Relaxed surfaces of W3B (Cmcm)

Miller indices refer to the conventional cell with roughly a = 3.1 Å, b = 9.3 Å, c = 7.4 Å. A slab's termination, or an adsorbate's site, needn't be the most stable one. Unless it was free, the lattice is the bulk crystal's, which may come from another functional.

A (131) slab (10 B and 30 W atoms), relaxed in r2SCAN:
40
Lattice="6.5652 0 0 2.2245 7.6956 0 0 0 24.7015" pbc="T T F"
W 4.443 7.549 7.651
B 0.424 1.185 8.006
W 4.734 1.092 8.208
W 2.244 2.531 8.239
W 6.356 3.437 8.16
B 1.65 4.799 8.19
W 3.992 4.736 8.481
W 6.351 6.082 8.886
W 2.319 6.876 9.146
W 2.548 0.38 10.133
W 4.152 2.719 10.237
B 5.933 4.23 10.245
B 4.974 0.335 10.332
W 6.704 1.889 10.29
W 1.704 4.16 10.454
W 4.119 5.469 11.019
W 6.639 6.181 11.53
W 2.534 7.456 12.146
W 1.915 2.116 12.335
B 3.671 3.615 12.309
W 4.434 1.225 12.366
B 4.903 7.421 12.393
W 6.039 3.58 12.556
W 1.934 4.856 13.171
W 4.455 5.567 13.682
W 6.869 6.876 14.248
W 6.21 1.451 14.411
B 1.375 3.005 14.37
W 2.197 0.622 14.465
B 2.64 6.806 14.456
W 3.801 2.96 14.568
W 6.255 4.161 15.555
W 2.222 4.955 15.816
W 4.581 6.3 16.221
W 4.105 0.809 16.462
W 1.615 2.248 16.493
B 6.924 6.238 16.512
W 2.218 7.6 16.542
B 5.925 2.155 16.696
W 4.131 3.487 17.051

A (112) slab (10 B and 30 W atoms), relaxed in r2SCAN:
40
Lattice="4.8611 0 0 2.0029 9.4534 0 0 0 25.1587" pbc="T T F"
B 2.08 0.061 7.506
W 3.168 2.013 7.522
W 4.122 7.353 7.929
W 4.488 4.425 8.049
W 1.797 6.088 8.098
W 6.37 8.903 8.158
B 2.098 3.871 8.318
W 0.759 1.975 8.547
B 2.727 7.668 9.699
W 2.127 0.034 9.754
W 3.292 2.567 10.103
W 3.123 5.442 10.215
W 5.665 4.203 10.331
W 5.402 7.036 10.373
W 4.613 0.163 10.848
B 1.143 2.005 10.82
B 1.727 5.804 12.025
W 3.109 7.651 11.978
W 2.32 0.741 12.457
W 2.106 3.586 12.547
W 4.612 2.388 12.611
W 4.398 5.232 12.702
B 0.129 0.17 13.134
W 5.612 7.776 13.18
B 5.575 3.969 14.339
W 2.105 5.81 14.311
W 1.053 1.771 14.828
W 3.319 8.391 14.786
W 3.595 0.531 14.944
W 3.426 3.406 15.056
W 4.591 5.94 15.405
B 5.993 7.759 15.459
W 1.098 3.999 16.612
B 4.62 2.102 16.841
W 2.351 6.524 17.001
W 2.23 1.548 17.109
W 2.062 9.339 17.061
W 4.599 8.074 17.23
W 3.55 3.961 17.637
B 4.638 5.912 17.652

A (011) slab (8 B and 24 W atoms), relaxed in r2SCAN:
32
Lattice="3.1203 0 0 0 11.7991 0 0 0 26.3224" pbc="T T F"
B 0 10.042 7.667
W 1.56 8.463 7.997
W 0 2.01 8.561
W 1.56 11.424 8.557
W 1.56 4.08 9.055
W 0 6.422 9.219
W 0 9.409 9.877
B 1.56 1.928 10.217
B 1.56 7.753 10.283
W 0 0.305 10.738
W 0 3.334 11.299
W 1.56 5.627 11.427
W 0 7.686 12.023
W 1.56 10.13 12.105
W 1.56 1.321 12.635
B 0 5.425 13.12
B 0 11.518 13.203
W 1.56 3.823 13.687
W 1.56 6.814 14.217
W 0 9.258 14.299
W 1.56 11.317 14.896
W 0 1.811 15.024
W 0 4.84 15.584
B 1.56 9.19 16.039
B 1.56 3.217 16.106
W 0 7.534 16.445
W 0 10.521 17.103
W 1.56 1.065 17.267
W 0 3.134 17.761
W 1.56 5.52 17.766
W 1.56 8.48 18.325
B 0 6.902 18.655

A (021) slab (6 B and 18 W atoms), relaxed in r2SCAN:
24
Lattice="3.1203 0 0 1.5601 8.6966 0 0 0 25.4525" pbc="T T F"
W 1.56 8.677 7.604
W 3.12 6.382 7.894
W 1.56 1.999 8.176
B 1.56 4.921 8.267
W 3.12 3.847 9.372
B 3.12 1.388 9.73
W 3.12 8.356 9.755
W 1.56 6.106 10.343
W 1.56 2.329 11.233
W 3.12 0.006 11.867
B 3.12 7.008 11.869
W 3.12 4.535 12.067
W 1.56 6.266 13.386
W 3.12 2.099 13.586
B 1.56 3.793 13.583
W 3.12 8.473 14.219
W 3.12 4.696 15.109
B 3.12 0.718 15.723
W 1.56 2.446 15.698
W 1.56 6.955 16.081
B 3.12 5.881 17.186
W 1.56 0.106 17.277
W 1.56 4.42 17.559
W 3.12 2.125 17.848

A (113) slab (12 B and 36 W atoms), relaxed in r2SCAN:
48
Lattice="4.8611 0 0 -1.8568 11.534 0 0 0 25.3663" pbc="T T F"
W 3.404 1.261 7.634
W 2.823 10.51 7.702
B 1.183 0.763 7.969
W 0.748 2.96 7.99
B 3.096 6.335 8.028
W 3.104 4.148 8.06
W -0.75 8.284 8.436
W 0.51 5.684 8.561
W 0.476 10.632 9.178
W 1.754 8.138 9.418
W 4.657 0.692 9.848
B 3.133 9.975 9.823
W 2.126 1.91 9.929
B 1.725 4.179 9.867
W 3.109 5.972 10.244
W -0.468 3.454 10.42
W -0.543 8.408 11.116
W 0.733 5.885 11.35
B 2.11 7.704 11.678
W 1.762 9.969 11.659
B 0.743 1.905 11.782
W -0.728 11.16 11.825
W 2.105 3.73 12.088
W 3.411 1.209 12.346
W 3.307 6.135 13.02
W -0.249 3.614 13.278
W 0.728 7.718 13.541
B 1.113 5.439 13.584
W 3.099 8.909 13.707
B 2.751 11.174 13.688
W 1.124 1.459 14.016
W 0.543 10.47 14.25
W 2.325 3.89 14.946
W 3.609 1.371 15.123
W -0.269 5.434 15.437
B 0.132 3.165 15.499
W 2.06 6.651 15.519
B 1.728 8.903 15.543
W 3.107 10.74 15.948
W -0.476 8.246 16.188
W 1.347 1.66 16.805
W 0.75 10.594 16.931
B 3.622 1.009 17.338
W 3.614 3.196 17.306
W 1.108 4.384 17.376
B 0.673 6.581 17.397
W 3.314 6.083 17.733
W 2.038 8.368 17.664

A (134) slab (16 B and 48 W atoms), relaxed in r2SCAN:
64
Lattice="6.5652 0 0 2.3326 11.4473 0 0 0 25.4522" pbc="T T F"
W 4.14 1.246 7.557
B 6.173 10.519 7.59
W 4.416 6.689 7.802
W 8.341 10.197 7.772
W 1.924 7.539 8.086
W 4.826 3.867 8.187
W 6.61 1.56 8.306
B 7.251 3.698 8.414
B 3.778 8.747 8.626
W 4.275 10.986 8.67
W 6.119 8.657 8.889
W 2.394 5.05 8.974
W 6.374 5.792 9.346
W 2.491 2.314 9.351
B 4.865 2.189 9.65
W 6.77 11.394 9.693
B 1.602 7.035 10.236
W 2.068 9.316 10.178
W 3.961 6.961 10.321
W 6.64 3.399 10.546
W 0.299 0.598 10.824
W 4.157 4.176 10.851
B 2.62 0.503 10.961
W 4.535 9.694 10.98
B 5.923 5.428 11.63
W 6.379 7.654 11.55
W 4.406 1.725 11.828
W 1.72 5.298 11.805
W 1.938 2.5 12.244
W 6.971 10.379 12.26
B 2.78 10.239 12.389
W 2.283 7.997 12.45
W 4.174 6.005 13.002
B 3.677 3.763 13.064
W 2.186 0.054 13.208
W 6.052 3.623 13.192
W 6.284 0.829 13.625
W 4.737 8.704 13.648
B 7.1 8.574 13.822
W 6.644 6.348 13.902
B 1.505 2.052 14.492
W 1.922 4.308 14.472
W 3.826 1.956 14.628
W 2.3 9.826 14.602
W 6.382 10.603 14.906
W 2.496 7.04 15.131
B 4.855 6.967 15.216
W 4.389 4.686 15.274
B 5.825 0.365 15.802
W 6.253 2.608 15.759
W 1.634 0.241 16.102
W 6.648 8.21 16.106
W 4.063 8.952 16.478
W 6.904 5.345 16.563
W 2.182 3.016 16.783
B 2.679 5.255 16.826
B 5.771 10.304 17.038
W 4.08 0.995 17.146
W 8.196 10.135 17.265
W 4.533 6.463 17.366
W 4.681 3.805 17.68
W 2.041 7.313 17.65
W 6.55 1.309 17.895
B 6.849 3.483 17.862

A (130) slab (10 B and 30 W atoms), relaxed in r2SCAN:
40
Lattice="6.5652 0 0 0 7.378 0 0 0 24.6629" pbc="T T F"
B 1.627 5.533 7.468
W 6.329 4.141 7.822
W 3.987 5.533 7.811
W 6.329 6.926 7.822
W 2.231 0.389 8.117
B 0.449 1.844 8.123
W 2.231 3.3 8.117
W 4.738 1.844 8.442
B 5.924 5.533 9.575
W 1.694 5.533 9.814
W 4.124 4.091 9.984
W 4.124 6.976 9.984
W 0.107 0.424 10.227
W 0.107 3.265 10.227
W 2.496 1.844 10.557
B 4.914 1.844 10.727
B 3.674 5.533 11.752
W 6.02 5.533 11.921
W 1.921 4.108 12.194
W 1.921 6.959 12.194
W 4.428 0.419 12.469
W 4.428 3.27 12.469
W 0.329 1.844 12.741
B 2.675 1.844 12.911
B 1.435 5.533 13.936
W 3.853 5.533 14.105
W 6.242 4.113 14.436
W 6.242 6.954 14.436
W 2.225 0.402 14.678
W 2.225 3.287 14.678
W 4.655 1.844 14.848
B 0.425 1.844 15.088
W 1.611 5.533 16.221
W 4.118 4.078 16.546
B 5.9 5.533 16.54
W 4.118 6.989 16.546
W 0.02 0.452 16.841
W 0.02 3.237 16.841
W 2.362 1.844 16.852
B 4.722 1.844 17.195

A (110) slab (8 B and 24 W atoms), relaxed in r2SCAN with the first 11 atoms held:
32
Lattice="4.8611 0 0 0 7.378 0 0 0 26.0185" pbc="T T F"
B 0.127 5.533 11.226
W 1.103 0.423 11.557
W 1.103 3.266 11.557
W 3.612 4.112 12.407
W 3.612 6.955 12.407
B 4.588 1.844 12.738
W 1.328 5.533 13.28
W 2.386 1.844 13.639
B 3.986 5.533 14.181
W 0.101 0.423 14.512
W 0.101 3.266 14.512
W 3.359 5.533 7.725
W 4.29 1.844 8.003
B 1.183 5.533 8.306
W 2.034 0.445 8.508
W 2.034 3.244 8.508
W 4.591 4.107 9.457
W 4.591 6.96 9.457
B 0.764 1.844 9.805
W 2.27 5.533 10.401
W 3.378 1.844 10.728
W 2.61 4.123 15.378
W 2.61 6.944 15.378
B 3.579 1.844 15.685
W 0.396 5.533 16.294
W 1.341 1.844 16.593
B 2.823 5.533 17.193
W 4.012 0.443 17.434
W 4.012 3.246 17.434
W 1.584 3.965 18.247
W 1.584 7.101 18.247
B 2.605 1.844 18.497

A (133) slab (14 B and 42 W atoms), relaxed in r2SCAN with the first 22 atoms held:
56
Lattice="6.5652 0 0 0.1081 9.8755 0 0 0 25.9286" pbc="T T F"
W 0.284 2.262 10.921
B 5.917 7.126 11.004
B 2.656 2.138 11.061
W 1.725 7.002 11.144
W 2.3 9.787 11.426
W 4.416 3.489 11.68
W 1.933 4.32 12.02
W 4.158 7.898 12.274
W 4.624 0.808 12.556
B 3.693 5.672 12.639
B 0.431 0.683 12.696
W 6.065 5.547 12.779
W 6.64 8.332 13.061
W 2.191 2.035 13.315
W 6.274 2.866 13.654
W 1.933 6.444 13.909
W 2.508 9.229 14.191
B 1.469 4.217 14.274
B 4.88 9.104 14.331
W 3.841 4.093 14.413
W 4.416 6.878 14.695
W 6.532 0.58 14.95
W 4.131 2.395 7.564
W 4.881 5.007 7.818
B 3.825 0.263 7.901
B 0.668 4.977 8.007
W 6.137 9.829 8.127
W 0.058 2.827 8.254
W 2.375 6.364 8.495
W 6.316 7.14 8.728
W 1.927 0.882 8.943
B 1.553 8.508 9.039
W 2.471 3.732 9.198
W 3.906 8.461 9.424
B 4.87 3.62 9.502
W 4.438 1.408 9.849
W 0.079 4.973 10.191
W 4.131 5.775 10.4
W 6.418 9.312 10.605
W 4.052 1.397 15.155
W 6.294 4.965 15.564
W 0.28 7.758 15.796
B 5.821 2.729 15.852
B 2.626 7.686 15.941
W 1.63 2.624 16.172
W 2.236 5.439 16.405
W 4.402 9.037 16.651
W 1.845 9.828 16.937
W 4.102 3.511 17.106
B 3.431 1.389 17.306
W 4.557 6.399 17.322
W 5.881 1.277 17.533
B 0.334 6.227 17.599
W 6.541 3.928 17.826
W 2.245 7.439 18.105
W 6.35 8.36 18.25

A (023) slab (10 B and 30 W atoms), relaxed in r2SCAN:
40
Lattice="3.1203 0 0 1.5601 15.6589 0 0 0 24.552" pbc="T T F"
B 1.56 14.962 7.564
W 3.12 3.35 7.847
W 3.12 10.64 7.762
W 1.56 5.496 8.017
W 3.12 7.847 7.951
W 3.12 13.429 8.099
W 1.56 0.807 8.208
B 1.56 9.441 8.803
B 1.56 3.616 9.493
W 1.56 11.735 9.766
W 1.56 14.776 9.838
W 1.56 7.382 10.141
W 3.12 2.026 10.152
W 3.12 5.122 10.352
W 3.12 9.496 10.457
B 3.12 13.283 10.6
W 1.56 0.305 11.788
W 1.56 3.319 11.902
B 3.12 7.464 11.858
W 3.12 11.417 12.242
W 1.56 13.533 12.31
W 1.56 5.972 12.65
B 3.12 1.826 12.694
W 1.56 8.986 12.764
B 1.56 11.667 13.952
W 1.56 15.454 14.095
W 3.12 4.169 14.2
W 1.56 1.909 14.411
W 3.12 7.265 14.4
W 3.12 10.174 14.714
W 3.12 13.215 14.787
B 1.56 5.675 15.059
B 3.12 15.508 15.749
W 1.56 8.484 16.344
W 1.56 3.795 16.535
W 1.56 11.521 16.453
W 3.12 1.443 16.601
W 3.12 5.941 16.705
W 1.56 14.31 16.79
B 3.12 9.988 16.988

A (114) slab (14 B and 42 W atoms), relaxed in r2SCAN:
56
Lattice="4.8611 0 0 -0.8554 13.9344 0 0 0 25.4251" pbc="T T F"
W 2.208 13.224 7.591
B 3.1 1.426 7.755
W 2.826 5.609 7.915
W 0.544 0.652 8.153
W 1.491 7.898 8.156
W 4.118 3.291 8.372
B 4.139 7.386 8.401
W 3.63 9.597 8.793
W 1.231 10.834 8.867
W 1.749 3.016 9.328
B 0.834 13.029 9.285
W 0.465 5.539 9.384
W 3.581 12.196 9.62
W 3.116 0.787 9.895
B 3.131 4.807 9.946
W 2.799 7.049 10.26
W 0.273 8.242 10.466
B -0.055 10.483 10.755
W 0.732 0.566 10.933
W 4.311 3.101 11.046
W 2.569 9.755 11.216
W 1.269 12.256 11.367
B 2.123 2.307 11.517
W 1.759 4.557 11.757
W 4.129 5.732 12.07
B 3.763 8.004 12.326
W 3.752 11.988 12.51
W 3.313 0.576 12.641
W 1.548 7.237 12.784
W 0.253 9.759 12.915
B 0.243 13.744 13.099
W 0.732 2.081 13.356
W 3.102 3.256 13.668
B 2.738 5.506 13.908
W 2.737 9.491 14.058
W 1.437 11.993 14.209
W 0.55 4.712 14.379
W 4.129 7.247 14.492
B 4.061 11.264 14.67
W 3.732 13.506 14.959
W 2.063 0.764 15.165
B 1.73 3.006 15.479
W 1.745 7.026 15.53
W 0.425 9.551 15.806
W 4.396 2.274 16.041
W 3.112 4.797 16.097
B 3.172 8.718 16.14
W 2.775 10.913 16.558
W 0.376 12.15 16.632
B 0.723 0.427 17.024
W 0.743 4.522 17.053
W 4.317 7.161 17.272
W 2.515 13.849 17.269
W 2.035 2.204 17.51
B 1.761 6.387 17.67
W 1.798 8.523 17.834
